Crystal record: Sr2AgCuS4 (C2/m)

Sr2AgCuS4 was modelled from Sr2AgCuO4 (C2/m; itself a constructed crystal) by replacing O by S.

How was it computed?
We optimised the atoms and lattice with plane-wave PBEsol in our DFT code, keeping the symmetry. We then ran the hybrid HSE06 (our DFT code) and TASK (VASP) on the result. For comparison we relaxed it with r2SCAN (VASP).

Computing times, on virtual CPUs of a shared AMD EPYC server
Method | k-points | One run
PBEsol (our DFT code) | 4×4×6 | 30 s on 1 CPU
TASK (VASP) | 4×4×6 | not given
r2SCAN (VASP) | 4×4×6 | not given
HSE06 (our DFT code) | 2×2×4 | 43 s on 1 CPU
HSE12 (VASP) | 2×2×4 | not given
PBEsol+DMFT (w2dynamics) | 8×6×6 | not given
One run is the wall time to compute the 8-atom cell from scratch, at fixed geometry with those k-points, plus any analysis of its bands, orbitals and charges, which differs between methods. DMFT's k-points and times are for primitive cells, which can have fewer atoms, and one run covers its bands and all the iterations of its loop.

The formation energy's elemental references include the S8 molecule. TASK is a meta-GGA for band gaps, whose exchange depends strongly on the kinetic energy density, with LDA correlation.

Where are the atoms?
data_Sr2AgCuS4
_symmetry_space_group_name_H-M 'C2/m'
_symmetry_Int_Tables_number 12
_cell_length_a 8.069
_cell_length_b 10.973
_cell_length_c 4.183
_cell_angle_alpha 90
_cell_angle_beta 90.74
_cell_angle_gamma 90
loop_
_atom_site_label
_atom_site_fract_x
_atom_site_fract_y
_atom_site_fract_z
S1 0 0.2923 0
S2 0.2535 0 0.7262
Cu1 0 0.5 0
Sr1 0.25 0.25 0.5
Ag1 0 0 0

Sr has 6 S at 2.90 to 2.96 Å; Cu has 4 S at 2.28 Å.

What does the calculation predict?
Property | Method and value
Band gap (eV) | PBEsol gives 0.05, HSE06 gives 0.86, TASK gives 0.32, r2SCAN gives 0.23
Formation energy (eV/atom) | PBEsol gives −1.048, r2SCAN gives −1.201
Volume per atom (Å³) | PBEsol gives 23.15, r2SCAN gives 24.02
Bulk modulus (GPa) | PBEsol gives 51, r2SCAN gives 51
Harmonic-mean electron mass (m_e) | TASK gives 0.349
Shear modulus (GPa) | PBEsol gives 16, r2SCAN gives 18
Debye temperature from elasticity (K) | PBEsol gives 230, r2SCAN gives 244

The hybrid HSE12 in the program VASP disagrees on the band gap, giving 1.13 eV. Dynamical mean-field theory (PBEsol+DMFT in w2dynamics; U = 9.4 eV and J = 0.98 eV on Cu d; a static U of 3 eV on S p) describes the paramagnet at 600 K. Such results depend on U and J, and some true Mott insulators stay metals. The paramagnet is a semimetal, or has a gap too narrow to survive at this temperature. It has no large unscreened d moment.

What is known of its stability?
At 0 K, PBEsol finds a vibration that is very soft or unstable.